Relaxed structures: Pm-3m SrMg(111) on P-62m TaN(10-10)

1 cell of SrMg(111) on 2 of TaN(10-10), with [1-10] along [0001]; the film is strained by +1.5% and −1.7% in the plane and +0.0% along its normal. The learned potential PET-MAD placed the film on the substrate, for up to three pairs of terminations. DFT then relaxed up to 6 Å on each side of the interface, with the rest of the substrate held and the rest of the film rigid, and the same atoms of each slab alone.

The interface (5 Mg, 18 N, 5 Sr and 18 Ta atoms), relaxed in r2SCAN+rVV10:
46
Lattice="-5.81 0 0 -2.905 -5.1927 0 0 0 38.4" pbc="T T F"
N -5.805 -3.502 7.435
N -2.9 -3.502 7.435
Ta -7.262 -4.957 7.46
Ta -4.357 -4.957 7.46
N -5.808 -0.958 8.386
N -2.903 -0.958 8.386
Ta -4.355 -2.541 8.725
Ta -1.45 -2.541 8.725
N -5.808 -3.151 10.219
N -2.903 -3.151 10.219
Ta -5.809 0 10.253
Ta -2.904 0 10.253
Ta -7.262 -2.598 11.731
Ta -4.357 -2.598 11.731
N -5.81 -1.02 12.009
N -2.905 -1.02 12.009
N -5.81 -3.616 12.974
N -2.905 -3.616 12.974
Ta -4.357 0 13.241
Ta -1.452 0 13.241
Ta -5.811 -2.591 14.732
Ta -2.904 -2.591 14.732
N -5.809 -0.554 14.736
N -2.905 -0.553 14.736
Ta -7.262 -5.181 16.239
Ta -4.357 -5.184 16.237
N -5.814 -3.61 16.483
N -2.9 -3.61 16.483
N -5.809 -0.998 17.487
N -2.906 -0.999 17.487
Ta -4.358 -2.594 17.711
Ta -1.453 -2.592 17.763
Ta -8.675 -5.13 19.235
Ta -5.85 -5.132 19.236
N -5.821 -3.158 19.184
N -2.895 -3.159 19.182
Mg -4.354 -2.784 20.576
Sr -1.449 -2.271 21.287
Mg -4.359 -0.383 22.187
Sr -4.354 -4.093 23.745
Mg -1.441 -2.385 24.906
Sr -4.375 -0.611 26.009
Mg -4.375 -4.065 27.335
Sr -1.471 -2.303 28.473
Mg -4.376 -0.537 29.497
Sr -4.378 -4.001 30.887

The strained slab of Pm-3m SrMg(111) alone (5 Mg and 5 Sr atoms), relaxed in r2SCAN+rVV10:
10
Lattice="-5.81 0 0 -2.905 -5.1927 0 0 0 24" pbc="T T F"
Mg -4.362 -4.173 6.84
Sr -1.454 -2.372 7.594
Mg -4.357 -0.604 8.574
Sr -4.358 -4.044 10.087
Mg -1.455 -2.289 11.187
Sr -4.358 -0.545 12.345
Mg -4.358 -3.999 13.671
Sr -1.455 -2.237 14.809
Mg -4.36 -0.471 15.833
Sr -4.362 -3.935 17.224

The interface (5 Mg, 18 N, 5 Sr and 18 Ta atoms), relaxed in r2SCAN+rVV10:
46
Lattice="-5.81 0 0 -2.905 -5.1927 0 0 0 38.4" pbc="T T F"
N -5.805 -1.078 7.207
N -2.9 -1.078 7.207
Ta -4.352 -2.387 7.588
Ta -1.448 -2.387 7.588
Ta -5.809 -5.175 8.863
Ta -2.904 -5.175 8.863
N -5.806 -3.151 8.952
N -2.901 -3.151 8.952
Ta -4.356 -2.592 10.455
Ta -1.451 -2.592 10.455
N -5.809 -0.996 10.658
N -2.904 -0.996 10.658
N -5.809 -3.608 11.684
N -2.904 -3.608 11.684
Ta -7.262 -5.19 11.925
Ta -4.357 -5.19 11.925
Ta -5.81 -2.596 13.438
Ta -2.905 -2.596 13.438
N -5.81 -0.557 13.438
N -2.905 -0.557 13.438
Ta -4.357 -0.005 14.943
Ta -1.452 -0.006 14.943
N -5.809 -3.624 15.182
N -2.905 -3.624 15.182
N -5.808 -1.002 16.2
N -2.906 -1.003 16.2
Ta -7.262 -2.601 16.408
Ta -4.357 -2.603 16.411
N -5.81 -3.17 17.869
N -2.904 -3.17 17.869
Ta -2.888 -0.018 18.02
Ta -0.017 -0.019 18.02
Ta -4.357 -2.589 19.316
Ta -1.452 -2.565 19.322
N -5.799 -1.179 19.759
N -2.918 -1.179 19.76
Mg -7.263 -5.108 20.552
Sr -4.362 -5.171 21.49
Mg -7.286 -3.388 22.859
Sr -4.367 -1.614 23.996
Mg -4.354 -5.069 25.102
Sr -7.286 -3.297 26.346
Mg -4.381 -1.559 27.672
Sr -4.383 -4.989 28.81
Mg -7.288 -3.223 29.834
Sr -4.385 -1.495 31.224

The interface (5 Mg, 18 N, 5 Sr and 18 Ta atoms), relaxed in r2SCAN+rVV10:
46
Lattice="-5.81 0 0 -2.905 -5.1927 0 0 0 38.4" pbc="T T F"
Ta -5.803 -2.547 7.438
Ta -2.898 -2.547 7.438
N -5.807 -0.665 7.575
N -2.902 -0.665 7.575
Ta -4.354 -0.034 8.932
Ta -1.449 -0.034 8.932
N -5.806 -3.564 9.158
N -2.901 -3.564 9.158
N -5.807 -0.995 10.243
N -2.902 -0.995 10.243
Ta -4.355 -2.581 10.467
Ta -1.45 -2.581 10.467
Ta -5.808 -5.181 11.983
Ta -2.903 -5.181 11.983
N -5.808 -3.161 11.961
N -2.903 -3.161 11.961
Ta -4.357 -2.596 13.473
Ta -1.453 -2.596 13.473
N -5.81 -1.02 13.741
N -2.905 -1.02 13.741
N -5.81 -3.614 14.704
N -2.905 -3.614 14.705
Ta -4.357 0 14.974
Ta -1.452 0 14.974
Ta -5.81 -2.603 16.478
Ta -2.905 -2.594 16.474
N -5.81 -0.56 16.461
N -2.905 -0.555 16.46
Ta -7.272 -5.18 17.966
Ta -4.345 -5.179 17.967
N -5.809 -3.618 18.249
N -2.903 -3.612 18.251
N -5.81 -1.019 19.22
N -2.9 -0.99 19.165
Ta -4.344 -2.529 19.368
Ta -1.465 -2.533 19.371
Mg -5.817 -4.713 20.612
Sr -5.819 -0.028 21.571
Mg -2.914 -1.985 22.307
Sr -5.832 -3.505 23.738
Mg -2.937 -5.176 25.059
Sr -2.916 -1.81 26.077
Mg -5.821 -3.548 27.403
Sr -5.823 -0.118 28.541
Mg -2.918 -1.884 29.565
Sr -5.825 -3.613 30.955
